Relaxed structures: Pm-3n Mo3Si(110) on F-43m InP(110)

2 cells of Mo3Si(110) on 3 of InP(110), with [1-10] along [1-1-2]; the film is strained by +4.4% and +4.4% in the plane and −2.5% along its normal. The learned potential PET-MAD placed the film on the substrate, for up to three pairs of terminations. DFT then relaxed up to 6 Å on each side of the interface, with the rest of the substrate held and the rest of the film rigid, and the same atoms of each slab alone.

The interface (33 In, 48 Mo, 33 P and 16 Si atoms), relaxed in r2SCAN+rVV10:
130
Lattice="4.162 5.886 0 -8.3241 5.886 0 0 0 48" pbc="T T F"
P -2.083 4.235 6.688
P 2.079 4.235 6.688
P -2.083 10.121 6.688
In -4.165 5.468 7.349
In -0.003 5.468 7.349
In -4.165 11.354 7.349
In -2.078 2.93 8.909
In -6.24 8.816 8.909
In -2.078 8.816 8.909
P 0.002 1.466 9.009
P -4.16 7.352 9.009
P 0.002 7.352 9.009
P -2.08 4.383 11.043
P 2.082 4.383 11.043
P -2.08 10.269 11.043
In -4.16 5.865 11.103
In 0.002 5.865 11.103
In -4.16 11.752 11.103
P 0 1.472 13.149
In -2.081 2.943 13.149
In 2.081 2.943 13.149
P -4.162 7.357 13.149
P 0 7.357 13.149
In -2.081 8.829 13.149
In 0 0 15.23
P -6.243 4.414 15.23
P -2.081 4.415 15.23
P 2.081 4.415 15.23
In -4.162 5.886 15.23
In 0 5.886 15.23
P 0 1.472 17.311
In -2.081 2.943 17.311
In 2.081 2.943 17.311
P -4.162 7.357 17.311
P 0 7.357 17.311
In -2.081 8.829 17.311
In 0 0 19.392
P -6.243 4.414 19.392
P -2.081 4.415 19.392
P 2.081 4.415 19.392
In -4.162 5.886 19.392
In 0 5.886 19.392
P 0 1.472 21.473
In -2.081 2.943 21.473
In 2.081 2.943 21.473
P -4.162 7.357 21.473
P 0 7.357 21.473
In -2.081 8.829 21.473
In -4.126 11.651 23.446
P 2.011 4.447 23.521
In -0.075 5.914 23.529
P -2.105 4.396 23.6
In -4.171 5.912 23.599
P -2.033 10.254 23.627
In -6.306 8.679 25.43
P -0.044 1.28 25.535
P -0.195 7.497 25.501
In -2.096 2.774 25.585
P -4.051 7.551 25.593
In -2.168 9.374 26.133
In 0.18 5.899 27.399
P 2.309 3.916 27.81
In 4.116 5.856 27.769
P -1.034 3.636 27.927
In -4.614 6.923 27.964
P -0.465 8.609 28.606
Mo -6.17 4.546 28.928
Mo 0.88 2.409 29.044
Mo -2.346 1.887 29.058
Mo -2.716 5.046 29.103
Mo 1.657 5.154 29.922
Mo -4.617 9.428 29.853
Mo -2.58 7.94 29.963
Mo -0.508 6.522 30.082
Mo 0.081 0.589 30.622
Mo -0.96 3.503 30.577
Mo -5.226 6.376 30.608
Mo -4.042 3.645 30.741
Si 1.63 2.779 31.466
Si -2.548 10.172 31.521
Si -2.601 5.722 31.561
Si 1.649 7.296 31.581
Mo 0.054 4.973 32.35
Mo 3.196 5.008 32.322
Mo -4.169 7.916 32.318
Mo -1.018 7.99 32.399
Mo -0.471 2.056 33.175
Mo -2.537 3.555 33.22
Mo -4.646 5.031 33.219
Mo -6.725 6.476 33.17
Mo 2.129 3.532 34.005
Mo -2.047 6.481 34.031
Mo 1.086 6.465 34.028
Mo -3.105 9.42 34.005
Si -0.479 4.27 34.856
Si 3.683 5.742 34.855
Si -4.641 7.213 34.856
Si -0.479 8.684 34.855
Mo -2.04 2.062 35.702
Mo 1.079 2.062 35.701
Mo -6.202 5.005 35.702
Mo -3.083 5.005 35.701
Mo 1.603 5.007 36.539
Mo -0.479 6.478 36.54
Mo -2.559 7.95 36.539
Mo -4.641 9.421 36.54
Mo 0.042 0.59 37.387
Mo -4.12 3.533 37.387
Mo -1.001 3.532 37.387
Mo -5.163 6.475 37.387
Si 1.588 2.776 38.232
Si -2.574 5.719 38.232
Si 1.616 7.235 38.233
Si -2.546 10.178 38.233
Mo 3.086 4.901 39.016
Mo 0.113 5.11 39.016
Mo -1.076 7.844 39.016
Mo -4.049 8.053 39.016
Mo -0.479 2.06 39.877
Mo -2.559 3.531 39.877
Mo -4.641 5.003 39.877
Mo -6.721 6.474 39.877
Mo 2.056 3.434 40.74
Mo -2.106 6.377 40.74
Mo 1.152 6.576 40.738
Mo -3.01 9.519 40.738
Si -0.426 4.331 41.305
Si 3.635 5.668 41.305
Si -4.588 7.274 41.305
Si -0.527 8.611 41.305

The strained slab of Pm-3n Mo3Si(110) alone (48 Mo and 16 Si atoms), relaxed in r2SCAN+rVV10:
64
Lattice="4.162 5.886 0 -8.3241 5.886 0 0 0 25.6" pbc="T T F"
Mo -2.113 1.696 6.726
Mo 1.432 2.267 6.723
Mo -6.275 4.639 6.726
Mo -2.73 5.21 6.723
Mo 1.595 5.012 7.573
Mo -0.473 6.509 7.575
Mo -2.567 7.955 7.573
Mo -4.635 9.452 7.575
Mo 0.071 0.733 8.059
Mo -1.108 3.482 8.059
Mo -4.091 3.676 8.059
Mo -5.27 6.425 8.059
Si 1.561 2.818 9.142
Si -2.601 5.761 9.142
Si 1.586 7.267 9.143
Si -2.576 10.21 9.143
Mo -0.021 4.974 9.872
Mo 3.188 5.099 9.873
Mo -4.183 7.917 9.872
Mo -0.974 8.042 9.873
Mo -0.481 2.096 10.736
Mo -2.576 3.549 10.735
Mo -4.643 5.039 10.736
Mo -6.738 6.492 10.735
Mo 2.136 3.582 11.567
Mo -2.026 6.525 11.567
Mo 1.057 6.471 11.568
Mo -3.105 9.415 11.568
Si -0.489 4.294 12.393
Si 3.673 5.766 12.393
Si -4.651 7.237 12.393
Si -0.489 8.709 12.393
Mo -2.05 2.087 13.239
Mo 1.07 2.087 13.239
Mo -6.212 5.03 13.239
Mo -3.092 5.03 13.239
Mo 1.594 5.031 14.076
Mo -0.488 6.502 14.077
Mo -2.568 7.974 14.076
Mo -4.65 9.445 14.077
Mo 0.032 0.614 14.924
Mo -4.13 3.557 14.924
Mo -1.011 3.557 14.924
Mo -5.173 6.5 14.924
Si 1.579 2.801 15.77
Si -2.583 5.744 15.77
Si 1.607 7.26 15.771
Si -2.555 10.203 15.771
Mo 3.076 4.926 16.553
Mo 0.103 5.134 16.553
Mo -1.086 7.869 16.553
Mo -4.059 8.077 16.553
Mo -0.488 2.085 17.415
Mo -2.568 3.556 17.414
Mo -4.65 5.028 17.415
Mo -6.73 6.499 17.414
Mo 2.046 3.458 18.277
Mo -2.116 6.401 18.277
Mo 1.142 6.6 18.276
Mo -3.019 9.543 18.276
Si -0.436 4.356 18.842
Si 3.626 5.692 18.843
Si -4.598 7.299 18.842
Si -0.536 8.636 18.843

The interface (33 In, 48 Mo, 33 P and 16 Si atoms), relaxed in r2SCAN+rVV10:
130
Lattice="4.162 5.886 0 -8.3241 5.886 0 0 0 50.4" pbc="T T F"
P -2.083 4.235 7.653
P 2.079 4.235 7.653
P -2.083 10.121 7.653
In -4.165 5.468 8.314
In -0.003 5.468 8.314
In -4.165 11.354 8.314
In -2.078 2.93 9.873
In -6.24 8.816 9.873
In -2.078 8.816 9.873
P 0.002 1.466 9.973
P -4.16 7.352 9.973
P 0.002 7.352 9.973
P -2.08 4.383 12.007
P 2.082 4.383 12.007
P -2.08 10.269 12.007
In -4.16 5.865 12.067
In 0.002 5.865 12.067
In -4.16 11.752 12.067
P 0 1.472 14.113
In -2.081 2.943 14.113
In 2.081 2.943 14.113
P -4.162 7.357 14.113
P 0 7.357 14.113
In -2.081 8.829 14.113
In 0 0 16.194
P -6.243 4.414 16.194
P -2.081 4.415 16.194
P 2.081 4.415 16.194
In -4.162 5.886 16.194
In 0 5.886 16.194
P 0 1.472 18.275
In -2.081 2.943 18.275
In 2.081 2.943 18.275
P -4.162 7.357 18.275
P 0 7.357 18.275
In -2.081 8.829 18.275
In 0 0 20.356
P -6.243 4.414 20.356
P -2.081 4.415 20.356
P 2.081 4.415 20.356
In -4.162 5.886 20.356
In 0 5.886 20.356
P 0 1.472 22.437
In -2.081 2.943 22.437
In 2.081 2.943 22.437
P -4.162 7.357 22.437
P 0 7.357 22.437
In -2.081 8.829 22.437
P -6.274 4.462 24.443
In -4.103 5.752 24.404
P -2.005 4.358 24.541
P 2.05 4.496 24.491
In -0.016 0.063 24.596
In -0.025 5.996 24.601
P -4.198 7.349 26.349
In 1.984 2.879 26.41
In -2.061 8.738 26.357
P -0.002 1.365 26.82
In -1.999 3.06 26.818
P 0.028 7.397 26.778
In -1.119 5.4 28.37
P -2.674 9.931 28.541
In -4.272 6.216 28.563
P 2.148 3.566 28.927
In -7.289 6.703 29.284
Si 1.35 5.443 29.789
P -2.923 3.575 29.947
Si -2.706 8.085 29.876
Mo -5.28 4.498 30.417
Mo -0.328 7.292 30.428
Mo -4.33 10.091 30.368
Mo -1.396 1.683 30.484
Mo 1.335 3.001 31.234
Mo -2.822 5.858 31.346
Mo -4.884 7.37 31.305
Mo -0.739 4.434 31.376
Mo -7.537 5.883 32.071
Mo 1.921 5.965 32.148
Mo -3.443 2.889 32.196
Mo -2.276 8.911 32.166
Si -0.75 2.222 32.938
Si -0.747 6.648 32.946
Si -4.915 9.595 32.924
Si -4.951 5.176 32.963
Mo -2.326 4.434 33.81
Mo 0.802 4.429 33.805
Mo -6.499 7.369 33.772
Mo -3.365 7.385 33.792
Mo 3.406 5.907 34.628
Mo 1.314 7.377 34.649
Mo -2.851 10.328 34.638
Mo -0.774 8.852 34.666
Mo -0.248 2.959 35.457
Mo -4.41 5.903 35.457
Mo -1.284 5.9 35.458
Mo -5.446 8.843 35.458
Si -2.847 3.693 36.304
Si 1.315 5.164 36.304
Si -7.009 6.636 36.304
Si -2.847 8.107 36.304
Mo -0.246 7.374 37.15
Mo -4.408 10.317 37.15
Mo -1.286 1.486 37.15
Mo -5.448 4.429 37.15
Mo 1.32 2.977 37.971
Mo -0.747 4.439 37.971
Mo -2.842 5.92 37.971
Mo -4.909 7.382 37.971
Mo -3.363 2.963 38.8
Mo -7.525 5.906 38.8
Mo 1.821 5.884 38.849
Mo -2.341 8.827 38.849
Si -0.751 2.245 39.619
Si -4.913 5.188 39.619
Si -0.747 6.664 39.638
Si -4.909 9.607 39.638
Mo -2.25 4.54 40.451
Mo -6.412 7.483 40.451
Mo 0.76 4.38 40.64
Mo -3.402 7.323 40.64
Mo 3.471 5.931 41.226
Mo 1.323 7.447 41.224
Mo -0.691 8.874 41.226
Mo -2.839 10.39 41.224
Mo -1.22 5.971 42.029
Mo -5.382 8.914 42.029
Mo -0.403 2.733 42.101
Mo -4.565 5.676 42.101
Si -2.8 3.752 42.768
Si -6.962 6.695 42.768

The strained slab of Pm-3n Mo3Si(110) alone (48 Mo and 16 Si atoms), relaxed in r2SCAN+rVV10:
64
Lattice="4.162 5.886 0 -8.3241 5.886 0 0 0 26.88" pbc="T T F"
Si 1.398 5.27 6.989
Si -2.764 8.213 6.989
Mo -0.39 7.156 7.639
Mo -4.552 10.099 7.639
Mo -1.213 1.567 7.689
Mo -5.375 4.51 7.689
Mo 1.342 3.065 8.537
Mo -0.662 4.484 8.537
Mo -2.82 6.008 8.537
Mo -4.824 7.427 8.537
Mo -3.38 2.931 9.07
Mo -7.542 5.874 9.07
Mo 1.944 6.044 9.311
Mo -2.218 8.988 9.311
Si -0.734 2.259 10.103
Si -4.896 5.202 10.103
Si -0.715 6.699 10.137
Si -4.877 9.642 10.137
Mo -2.326 4.42 10.886
Mo -6.489 7.363 10.886
Mo 0.832 4.473 10.968
Mo -3.33 7.416 10.968
Mo 3.433 5.926 11.778
Mo 1.337 7.408 11.778
Mo -0.729 8.869 11.778
Mo -2.825 10.351 11.778
Mo -0.231 2.973 12.592
Mo -4.393 5.916 12.592
Mo -1.267 5.913 12.592
Mo -5.429 8.856 12.592
Si -2.83 3.706 13.438
Si 1.332 5.178 13.439
Si -6.992 6.649 13.438
Si -2.83 8.12 13.439
Mo -1.269 1.499 14.285
Mo -5.431 4.442 14.285
Mo -0.229 7.387 14.284
Mo -4.391 10.33 14.284
Mo 1.337 2.99 15.105
Mo -0.73 4.452 15.105
Mo -2.825 5.933 15.105
Mo -4.892 7.395 15.105
Mo -3.346 2.976 15.934
Mo -7.508 5.919 15.934
Mo 1.838 5.897 15.984
Mo -2.324 8.84 15.984
Si -0.734 2.258 16.753
Si -4.897 5.201 16.753
Si -0.73 6.677 16.772
Si -4.893 9.62 16.772
Mo -2.233 4.553 17.585
Mo -6.395 7.496 17.585
Mo 0.777 4.393 17.774
Mo -3.385 7.336 17.774
Mo 3.488 5.944 18.36
Mo 1.34 7.46 18.358
Mo -0.674 8.887 18.36
Mo -2.822 10.403 18.358
Mo -0.386 2.746 19.235
Mo -4.548 5.689 19.235
Mo -1.204 5.984 19.163
Mo -5.366 8.927 19.163
Si -2.783 3.765 19.902
Si -6.945 6.708 19.902
